Relaxed structures from a DFT study of the Σ57 (445)[1-10] symmetric tilt grain boundary in CsCl-type IrAl

They can include metastable forms and reference structures, such as a clean host or a free molecule. Learned potentials proposed many of the starting structures, and made any amorphous part.

One form of the boundary (66 Al and 66 Ir atoms), relaxed in r2SCAN:
132
Lattice="4.2336 0 0 2.1168 15.9815 0 0 0 27.113" pbc="T T T"
Ir 2.117 7.316 0.086
Al 4.234 13.468 0.279
Ir 4.234 3.679 0.506
Al 2.117 9.825 0.672
Ir 2.117 0.027 0.879
Al 4.234 6.189 1.085
Ir 2.117 12.338 1.256
Al 2.117 2.553 1.487
Ir 4.234 8.697 1.679
Al 2.117 14.886 1.869
Ir 2.117 5.066 2.075
Al 4.234 11.208 2.268
Ir 4.234 1.439 2.471
Al 2.117 7.57 2.657
Ir 4.234 13.759 2.784
Al 4.234 3.968 3.109
Ir 2.117 10.076 3.231
Al 2.117 0.295 3.479
Ir 4.234 6.453 3.662
Al 2.117 12.594 3.82
Ir 2.117 2.834 4.017
Al 4.234 8.98 4.398
Ir 2.117 15.135 4.388
Al 2.117 5.356 4.76
Ir 4.234 11.441 4.782
Al 4.234 1.645 5.107
Ir 2.117 7.841 5.198
Al 4.234 13.961 5.287
Ir 4.234 4.262 5.669
Al 2.117 10.365 5.855
Ir 2.117 0.529 5.977
Al 4.234 6.789 6.292
Ir 2.117 12.829 6.305
Al 2.117 3.071 6.454
Al 2.117 15.533 7.525
Al 2.117 8.249 7.608
Al 4.234 11.658 7.587
Ir 4.234 2.068 7.652
Ir 2.117 5.501 7.742
Ir 4.234 14.232 7.658
Ir 4.234 9.24 8.608
Al 2.117 3.018 8.874
Al 4.234 6.666 9
Ir 2.117 12.949 9.036
Ir 2.117 0.502 9.341
Al 2.117 10.462 9.336
Ir 4.234 4.207 9.663
Al 4.234 13.976 10.04
Ir 2.117 7.783 10.087
Al 4.234 1.591 10.203
Ir 4.234 11.464 10.524
Al 2.117 5.321 10.561
Ir 2.117 15.115 10.969
Al 4.234 8.945 11.051
Ir 2.117 2.799 11.308
Al 2.117 12.565 11.49
Ir 4.234 6.42 11.646
Al 2.117 0.268 11.845
Ir 2.117 10.044 12.061
Al 4.234 3.926 12.216
Ir 4.234 13.706 12.532
Al 2.117 7.536 12.648
Ir 4.234 1.405 12.859
Al 4.234 11.179 13.042
Ir 2.117 5.035 13.236
Al 2.117 14.844 13.459
Ir 4.234 8.666 13.642
Al 2.117 2.514 13.835
Ir 2.117 12.302 14.063
Al 4.234 6.156 14.228
Ir 4.234 15.954 14.436
Al 2.117 9.793 14.642
Ir 4.234 3.644 14.812
Al 4.234 13.429 15.043
Ir 2.117 7.284 15.236
Al 4.234 1.096 15.425
Ir 4.234 10.915 15.632
Al 2.117 4.773 15.824
Ir 2.117 14.543 16.028
Al 4.234 8.412 16.214
Ir 2.117 2.222 16.341
Al 2.117 12.013 16.665
Ir 4.234 5.906 16.788
Al 4.234 15.687 17.036
Ir 2.117 9.529 17.218
Al 4.234 3.387 17.377
Ir 4.234 13.147 17.573
Ir 4.234 0.846 17.944
Al 2.117 7.002 17.954
Ir 2.117 4.541 18.339
Al 4.234 10.626 18.316
Al 2.117 14.337 18.663
Al 2.117 2.02 18.843
Ir 4.234 8.14 18.754
Ir 2.117 11.719 19.225
Al 4.234 5.617 19.412
Ir 4.234 15.452 19.533
Al 2.117 9.192 19.848
Ir 4.234 3.152 19.861
Al 4.234 12.911 20.011
Al 4.234 0.449 21.081
Al 2.117 4.323 21.143
Ir 2.117 1.75 21.214
Al 4.234 7.733 21.165
Ir 2.117 13.913 21.209
Ir 4.234 10.481 21.299
Ir 2.117 6.742 22.165
Al 4.234 12.964 22.431
Ir 4.234 3.032 22.592
Al 2.117 9.315 22.556
Al 4.234 5.52 22.892
Ir 4.234 15.48 22.898
Ir 2.117 11.775 23.22
Al 2.117 2.005 23.596
Ir 4.234 8.199 23.643
Al 2.117 14.391 23.76
Ir 2.117 4.517 24.08
Al 4.234 10.661 24.117
Ir 4.234 0.866 24.526
Al 2.117 7.037 24.608
Ir 4.234 13.183 24.865
Al 4.234 3.416 25.046
Ir 2.117 9.561 25.202
Al 4.234 15.714 25.401
Ir 4.234 5.937 25.618
Al 2.117 12.056 25.772
Ir 2.117 2.275 26.088
Al 4.234 8.445 26.204
Ir 2.117 14.577 26.415
Al 2.117 4.802 26.598
Ir 4.234 10.947 26.793
Al 4.234 1.137 27.015

One form of the boundary (70 Al and 70 Ir atoms), relaxed in r2SCAN:
140
Lattice="4.2336 0 0 2.1168 15.9815 0 0 0 28.7633" pbc="T T T"
Ir 5.292 14.179 0.039
Al 1.058 4.343 0.175
Ir 3.175 10.545 0.409
Al 3.175 0.699 0.593
Ir 1.058 6.874 0.751
Al 3.175 13.061 1.04
Ir 3.175 3.215 1.154
Al 5.292 9.425 1.405
Ir 3.175 15.563 1.607
Al 3.175 5.755 1.753
Ir 5.292 11.944 1.984
Al 1.058 2.075 2.146
Ir 3.175 8.298 2.326
Ir 1.058 4.614 2.725
Al 5.292 14.45 2.681
Al 3.175 10.807 3.035
Ir 3.175 0.961 3.154
Al 1.058 7.167 3.283
Ir 3.175 13.316 3.581
Al 3.175 3.516 3.705
Ir 5.292 9.684 3.906
Ir 3.175 6.083 4.247
Al 3.175 15.768 4.34
Al 5.292 12.168 4.57
Ir 1.058 2.342 4.654
Al 3.175 8.645 5.033
Ir 5.292 14.69 5.23
Al 1.058 4.994 5.357
Ir 3.175 11.071 5.574
Al 3.175 1.232 5.698
Ir 1.058 7.491 5.729
Ir 3.175 3.834 6.121
Ir 1.058 0.258 7.009
Al 3.175 6.302 7.014
Al 5.292 9.878 7.028
Ir 5.292 12.426 6.998
Al 1.058 2.838 7.052
Al 3.175 13.707 7.121
Al 3.175 1.267 8.33
Ir 1.058 7.401 8.262
Ir 3.175 11.048 8.409
Al 1.058 4.897 8.681
Ir 5.292 14.688 8.779
Al 3.175 8.601 8.943
Ir 1.058 2.342 9.389
Al 5.292 12.149 9.422
Ir 3.175 6 9.721
Al 3.175 15.766 9.687
Al 3.175 3.507 10.132
Ir 5.292 9.648 10.058
Ir 3.175 13.3 10.402
Al 1.058 7.126 10.705
Ir 3.175 0.935 10.866
Al 3.175 10.781 10.944
Ir 1.058 4.578 11.267
Al 5.292 14.432 11.325
Ir 3.175 8.28 11.655
Al 1.058 2.051 11.875
Ir 5.292 11.919 11.997
Al 3.175 5.719 12.224
Ir 3.175 15.533 12.404
Al 5.292 9.4 12.572
Ir 3.175 3.193 12.826
Al 3.175 13.039 12.942
Ir 1.058 6.846 13.222
Al 3.175 0.675 13.413
Ir 3.175 10.529 13.576
Al 1.058 4.315 13.809
Ir 5.292 14.149 13.965
Al 3.175 7.978 14.179
Ir 1.058 1.802 14.421
Al 5.292 11.639 14.557
Ir 3.175 5.437 14.791
Al 3.175 15.282 14.975
Ir 5.292 9.107 15.133
Al 3.175 2.92 15.422
Ir 3.175 12.766 15.535
Al 1.058 6.556 15.787
Ir 3.175 0.418 15.989
Al 3.175 10.226 16.134
Ir 1.058 4.038 16.366
Al 5.292 13.906 16.528
Ir 3.175 7.683 16.707
Al 1.058 1.531 17.062
Ir 5.292 11.368 17.106
Al 3.175 5.174 17.417
Ir 3.175 15.02 17.536
Al 5.292 8.815 17.664
Ir 3.175 2.665 17.962
Al 3.175 12.466 18.087
Ir 1.058 6.297 18.287
Ir 3.175 9.899 18.629
Al 3.175 0.214 18.722
Al 1.058 3.813 18.951
Ir 5.292 13.64 19.036
Al 3.175 7.337 19.414
Ir 1.058 1.291 19.611
Al 5.292 10.988 19.738
Ir 3.175 4.91 19.956
Ir 5.292 8.49 20.111
Al 3.175 14.75 20.079
Ir 3.175 12.147 20.502
Ir 1.058 3.555 21.379
Al 1.058 6.104 21.409
Al 3.175 9.68 21.395
Al 5.292 13.143 21.433
Ir 5.292 15.723 21.391
Al 3.175 2.275 21.503
Ir 5.292 8.58 22.643
Al 3.175 14.715 22.712
Ir 3.175 4.934 22.791
Al 5.292 11.084 23.063
Ir 1.058 1.293 23.16
Al 3.175 7.381 23.325
Al 1.058 3.833 23.804
Ir 5.292 13.64 23.77
Al 3.175 0.215 24.068
Ir 3.175 9.982 24.102
Ir 1.058 6.333 24.44
Al 3.175 12.475 24.513
Ir 3.175 2.681 24.783
Al 5.292 8.855 25.086
Ir 3.175 15.047 25.248
Al 3.175 5.201 25.326
Ir 5.292 11.403 25.648
Al 1.058 1.549 25.706
Ir 3.175 7.701 26.037
Al 5.292 13.931 26.256
Ir 1.058 4.063 26.378
Al 3.175 10.263 26.606
Ir 3.175 0.448 26.785
Al 1.058 6.581 26.954
Ir 3.175 12.788 27.208
Al 3.175 2.943 27.323
Ir 5.292 9.136 27.604
Al 3.175 15.306 27.795
Ir 3.175 5.452 27.957
Al 5.292 11.667 28.191
Ir 1.058 1.832 28.347
Al 3.175 8.004 28.561

One form of the boundary (66 Al and 66 Ir atoms), relaxed in r2SCAN:
132
Lattice="4.2336 0 0 2.1168 15.9815 0 0 0 27.2545" pbc="T T T"
Ir 5.292 15.3 0.136
Al 1.058 5.488 0.265
Ir 3.175 11.674 0.53
Al 3.175 1.84 0.698
Ir 1.058 7.993 0.855
Al 3.175 14.17 1.162
Ir 3.175 4.367 1.272
Al 5.292 10.518 1.47
Ir 1.058 0.727 1.692
Al 3.175 6.905 1.875
Ir 5.292 13.035 2.129
Al 1.058 3.239 2.28
Ir 3.175 9.387 2.424
Al 5.292 15.541 2.704
Ir 1.058 5.783 2.803
Ir 3.175 2.113 3.237
Al 3.175 11.937 3.211
Al 5.292 8.276 3.485
Ir 3.175 14.416 3.741
Al 3.175 4.642 3.849
Ir 5.292 10.718 3.928
Al 1.058 1.011 4.331
Ir 3.175 7.185 4.434
Ir 1.058 3.477 4.797
Al 5.292 13.271 4.864
Al 3.175 9.828 5.204
Ir 5.292 15.855 5.227
Al 1.058 6.005 5.316
Al 3.175 2.373 5.838
Ir 5.292 8.578 6.043
Ir 3.175 4.82 6.346
Ir 5.292 11.342 6.428
Al 3.175 15.178 6.405
Al 3.175 12.403 7.162
Al 3.175 7.442 7.351
Al 1.058 3.638 7.615
Al 3.175 0.303 7.702
Ir 1.058 6.207 7.7
Ir 3.175 9.893 7.781
Ir 5.292 13.644 8.156
Ir 1.058 1.273 8.692
Al 5.292 10.965 8.833
Ir 3.175 4.958 9.094
Al 3.175 14.728 9.151
Ir 5.292 8.47 9.381
Al 3.175 2.481 9.451
Ir 3.175 12.182 9.776
Al 1.058 5.989 10.098
Ir 5.292 15.81 10.214
Al 3.175 9.552 10.282
Ir 1.058 3.478 10.618
Al 5.292 13.311 10.703
Ir 3.175 7.107 11.042
Al 1.058 0.973 11.166
Ir 5.292 10.785 11.346
Al 3.175 4.575 11.575
Ir 3.175 14.411 11.767
Al 5.292 8.255 11.894
Ir 3.175 2.06 12.177
Al 3.175 11.893 12.321
Ir 1.058 5.714 12.601
Al 5.292 15.54 12.757
Ir 3.175 9.392 12.916
Al 1.058 3.194 13.156
Ir 5.292 13.01 13.323
Al 3.175 6.853 13.53
Ir 1.058 0.682 13.763
Al 5.292 10.494 13.893
Ir 3.175 4.307 14.157
Al 3.175 14.141 14.326
Ir 1.058 7.989 14.482
Al 3.175 1.812 14.789
Ir 3.175 11.615 14.899
Al 1.058 5.464 15.097
Ir 5.292 15.254 15.32
Al 3.175 9.076 15.502
Ir 1.058 2.946 15.757
Al 5.292 12.742 15.907
Ir 3.175 6.595 16.051
Al 1.058 0.44 16.331
Ir 5.292 10.199 16.431
Al 3.175 4.045 16.838
Ir 3.175 13.869 16.864
Al 1.058 7.705 17.112
Ir 3.175 1.566 17.368
Al 3.175 11.34 17.476
Ir 1.058 5.264 17.555
Al 5.292 14.971 17.958
Ir 3.175 8.796 18.061
Ir 5.292 12.505 18.424
Al 1.058 2.711 18.491
Al 3.175 6.154 18.831
Ir 1.058 0.127 18.854
Al 5.292 9.976 18.943
Al 3.175 13.608 19.465
Ir 1.058 7.403 19.67
Al 3.175 0.804 20.032
Ir 3.175 11.162 19.974
Ir 1.058 4.639 20.055
Al 3.175 3.578 20.789
Al 3.175 8.539 20.978
Al 5.292 12.343 21.242
Ir 5.292 9.775 21.327
Al 3.175 15.678 21.329
Ir 3.175 6.088 21.409
Ir 1.058 2.338 21.783
Ir 5.292 14.708 22.319
Al 1.058 5.017 22.46
Ir 3.175 11.023 22.721
Al 3.175 1.253 22.778
Ir 1.058 7.511 23.009
Al 3.175 13.5 23.078
Ir 3.175 3.8 23.403
Al 5.292 9.992 23.726
Ir 1.058 0.171 23.842
Al 3.175 6.429 23.909
Ir 5.292 12.503 24.245
Al 1.058 2.67 24.331
Ir 3.175 8.874 24.669
Al 5.292 15.008 24.793
Ir 1.058 5.197 24.973
Al 3.175 11.406 25.202
Ir 3.175 1.57 25.394
Al 1.058 7.726 25.521
Ir 3.175 13.921 25.804
Al 3.175 4.089 25.948
Ir 5.292 10.268 26.228
Al 1.058 0.442 26.384
Ir 3.175 6.589 26.543
Al 5.292 12.787 26.784
Ir 1.058 2.971 26.95
Al 3.175 9.128 27.158

The cleaved cell (70 Al and 70 Ir atoms), relaxed in r2SCAN:
140
Lattice="4.2336 0 0 2.1168 15.9815 0 0 0 41.7633" pbc="T T F"
Ir 1.059 7.287 7.047
Al 3.176 1.283 7.139
Al 1.059 4.799 7.398
Ir 3.176 10.984 7.406
Al 3.176 8.494 7.726
Ir 5.293 14.743 7.781
Ir 1.059 2.339 8.081
Al 5.293 12.159 8.082
Ir 3.176 5.945 8.439
Al 3.176 15.8 8.468
Al 3.176 3.494 8.831
Ir 5.293 9.632 8.834
Ir 3.176 13.283 9.199
Al 1.059 7.112 9.415
Ir 3.176 0.964 9.684
Al 3.176 10.766 9.781
Ir 1.059 4.588 10.03
Al 5.293 14.419 10.177
Ir 3.176 8.253 10.419
Al 1.059 2.077 10.571
Ir 5.293 11.898 10.79
Al 3.176 5.713 10.938
Ir 3.176 15.548 11.198
Al 5.293 9.38 11.325
Ir 3.176 3.2 11.589
Al 3.176 13.034 11.709
Ir 1.059 6.847 11.987
Al 3.176 0.686 12.193
Ir 3.176 10.515 12.371
Al 1.059 4.319 12.554
Ir 5.293 14.149 12.764
Al 3.176 7.969 12.938
Ir 1.059 1.811 13.18
Al 5.293 11.633 13.328
Ir 3.176 5.439 13.545
Al 3.176 15.287 13.747
Ir 5.293 9.106 13.91
Al 3.176 2.926 14.172
Ir 3.176 12.765 14.317
Al 1.059 6.556 14.539
Ir 3.176 0.423 14.764
Al 3.176 10.223 14.912
Ir 1.059 4.041 15.123
Al 5.293 13.905 15.305
Ir 3.176 7.682 15.473
Al 1.059 1.539 15.817
Ir 5.293 11.366 15.886
Al 3.176 5.176 16.169
Ir 3.176 15.024 16.309
Al 5.293 8.811 16.433
Ir 3.176 2.67 16.724
Al 3.176 12.464 16.86
Ir 1.059 6.297 17.046
Ir 3.176 9.895 17.406
Al 3.176 0.218 17.482
Al 1.059 3.82 17.707
Ir 5.293 13.641 17.809
Al 3.176 7.337 18.169
Ir 1.059 1.301 18.376
Al 5.293 10.985 18.508
Ir 3.176 4.911 18.716
Al 3.176 14.753 18.842
Ir 5.293 8.484 18.88
Ir 3.176 12.144 19.279
Ir 1.059 3.57 20.143
Ir 5.293 15.729 20.149
Al 3.176 2.278 20.203
Al 1.059 6.116 20.173
Al 3.176 9.662 20.158
Al 5.293 13.149 20.197
Ir 5.293 8.589 21.418
Al 3.176 14.738 21.47
Ir 3.176 4.952 21.558
Al 5.293 11.092 21.824
Ir 1.059 1.318 21.915
Al 3.176 7.392 22.097
Ir 5.293 13.655 22.525
Al 1.059 3.855 22.57
Al 3.176 0.24 22.819
Ir 3.176 9.992 22.866
Ir 1.059 6.351 23.218
Al 3.176 12.487 23.268
Ir 3.176 2.706 23.546
Al 5.293 8.869 23.861
Ir 3.176 15.066 23.993
Al 3.176 5.221 24.1
Ir 5.293 11.416 24.406
Al 1.059 1.575 24.46
Ir 3.176 7.718 24.815
Al 5.293 13.948 25.002
Ir 1.059 4.087 25.147
Al 3.176 10.271 25.37
Ir 3.176 0.471 25.527
Al 1.059 6.6 25.742
Ir 3.176 12.801 25.954
Al 3.176 2.97 26.088
Ir 5.293 9.146 26.378
Al 3.176 15.331 26.523
Ir 3.176 5.475 26.734
Al 5.293 11.675 26.945
Ir 1.059 1.86 27.093
Al 3.176 8.011 27.356
Ir 5.293 14.2 27.533
Al 1.059 4.367 27.722
Ir 3.176 10.547 27.937
Al 3.176 0.735 28.098
Ir 1.059 6.891 28.315
Al 3.176 13.07 28.523
Ir 3.176 3.243 28.68
Al 5.293 9.416 28.945
Ir 3.176 15.596 29.07
Al 3.176 5.763 29.301
Ir 5.293 11.948 29.488
Al 1.059 2.122 29.669
Ir 3.176 8.29 29.899
Al 5.293 14.477 30.141
Ir 1.059 4.639 30.264
Ir 3.176 1.01 30.648
Al 3.176 10.807 30.554
Al 1.059 7.159 30.921
Ir 3.176 13.347 31.05
Al 3.176 3.523 31.29
Ir 5.293 9.678 31.452
Al 3.176 15.859 31.669
Ir 3.176 6.024 31.804
Al 5.293 12.207 32.067
Ir 1.059 2.41 32.166
Al 3.176 8.574 32.681
Ir 5.293 14.729 32.651
Ir 3.176 11.039 33.045
Al 1.059 4.943 33.054
Al 3.176 1.258 33.371
Ir 1.059 7.421 33.396
Ir 3.176 3.778 33.774
Al 3.176 13.588 33.783
Ir 1.059 0.2 34.063
Al 5.293 9.892 34.083
Al 3.176 6.289 34.389
Ir 5.293 12.373 34.434
Al 1.059 2.723 34.716

The cleaved cell (70 Al and 70 Ir atoms), relaxed in r2SCAN:
140
Lattice="4.2336 0 0 2.1168 15.9815 0 0 0 41.7633" pbc="T T F"
Ir 5.293 12.337 6.44
Ir 1.059 0.096 6.845
Al 5.293 9.878 6.839
Al 3.176 13.56 7.118
Al 3.176 1.267 7.535
Ir 1.059 7.371 7.56
Ir 3.176 10.986 7.818
Al 1.059 4.801 7.926
Al 3.176 8.473 8.212
Ir 5.293 14.679 8.24
Ir 1.059 2.348 8.606
Al 5.293 12.165 8.802
Ir 3.176 5.937 8.943
Al 3.176 15.79 9.209
Al 3.176 3.471 9.338
Ir 5.293 9.642 9.414
Ir 3.176 13.284 9.817
Al 1.059 7.101 9.952
Ir 3.176 0.944 10.218
Al 3.176 10.751 10.311
Ir 1.059 4.569 10.552
Al 5.293 14.426 10.732
Ir 3.176 8.251 10.953
Al 1.059 2.076 11.113
Ir 5.293 11.89 11.374
Al 3.176 5.701 11.459
Ir 3.176 15.537 11.797
Al 5.293 9.358 11.916
Ir 3.176 3.194 12.13
Al 3.176 13.019 12.33
Ir 1.059 6.825 12.517
Al 3.176 0.69 12.748
Ir 3.176 10.503 12.928
Al 1.059 4.307 13.096
Ir 5.293 14.142 13.334
Al 3.176 7.947 13.482
Ir 1.059 1.805 13.735
Al 5.293 11.618 13.912
Ir 3.176 5.428 14.088
Al 3.176 15.284 14.335
Ir 5.293 9.086 14.466
Al 3.176 2.921 14.723
Ir 3.176 12.754 14.894
Al 1.059 6.539 15.088
Ir 3.176 0.418 15.327
Al 3.176 10.206 15.474
Ir 1.059 4.031 15.675
Al 5.293 13.898 15.877
Ir 3.176 7.669 16.025
Al 1.059 1.534 16.379
Ir 5.293 11.353 16.453
Al 3.176 5.165 16.721
Ir 3.176 15.018 16.881
Al 5.293 8.796 16.992
Ir 3.176 2.662 17.282
Al 3.176 12.452 17.431
Ir 1.059 6.284 17.6
Al 3.176 0.211 18.049
Ir 3.176 9.882 17.966
Al 1.059 3.809 18.265
Ir 5.293 13.632 18.377
Al 3.176 7.323 18.726
Ir 1.059 1.292 18.94
Al 5.293 10.972 19.079
Ir 3.176 4.899 19.272
Ir 5.293 8.471 19.436
Al 3.176 14.745 19.415
Ir 3.176 12.135 19.842
Ir 1.059 3.566 20.704
Al 1.059 6.112 20.735
Al 3.176 9.656 20.719
Ir 5.293 15.726 20.717
Al 3.176 2.275 20.753
Al 5.293 13.145 20.766
Ir 5.293 8.595 21.975
Al 3.176 14.748 22.046
Ir 3.176 4.957 22.115
Al 5.293 11.097 22.393
Ir 1.059 1.326 22.486
Al 3.176 7.398 22.657
Al 1.059 3.861 23.13
Ir 5.293 13.664 23.092
Al 3.176 0.246 23.39
Ir 3.176 10.001 23.426
Ir 1.059 6.357 23.774
Al 3.176 12.497 23.841
Ir 3.176 2.714 24.112
Al 5.293 8.879 24.419
Ir 3.176 15.075 24.569
Al 3.176 5.228 24.655
Al 1.059 1.582 25.033
Ir 5.293 11.427 24.971
Ir 3.176 7.725 25.369
Al 5.293 13.954 25.572
Ir 1.059 4.095 25.707
Al 3.176 10.282 25.931
Ir 3.176 0.48 26.098
Al 1.059 6.614 26.295
Ir 3.176 12.809 26.528
Al 3.176 2.975 26.653
Ir 5.293 9.159 26.934
Al 3.176 15.336 27.112
Ir 3.176 5.483 27.286
Al 5.293 11.684 27.523
Ir 1.059 1.869 27.668
Al 3.176 8.029 27.906
Ir 5.293 14.207 28.098
Al 1.059 4.375 28.271
Ir 3.176 10.548 28.493
Al 3.176 0.737 28.664
Ir 1.059 6.908 28.855
Al 3.176 13.081 29.129
Ir 3.176 3.254 29.244
Al 5.293 9.436 29.539
Ir 3.176 15.612 29.671
Al 3.176 5.773 29.835
Ir 5.293 11.947 30.06
Al 1.059 2.128 30.263
Ir 3.176 8.279 30.458
Al 5.293 14.469 30.675
Ir 1.059 4.662 30.807
Al 3.176 10.819 31.079
Ir 3.176 1.032 31.198
Al 1.059 7.187 31.459
Ir 3.176 13.341 31.636
Al 3.176 3.513 31.833
Ir 5.293 9.666 32.044
Ir 3.176 6.017 32.35
Al 3.176 15.832 32.407
Ir 1.059 2.382 32.788
Al 5.293 12.218 32.753
Ir 5.293 14.785 33.077
Al 3.176 8.631 33.2
Al 1.059 4.975 33.462
Ir 3.176 11.104 33.452
Al 3.176 1.228 33.78
Ir 1.059 7.38 33.914
Ir 3.176 3.729 34.349
Al 3.176 6.215 34.901
Al 1.059 3.126 35.323
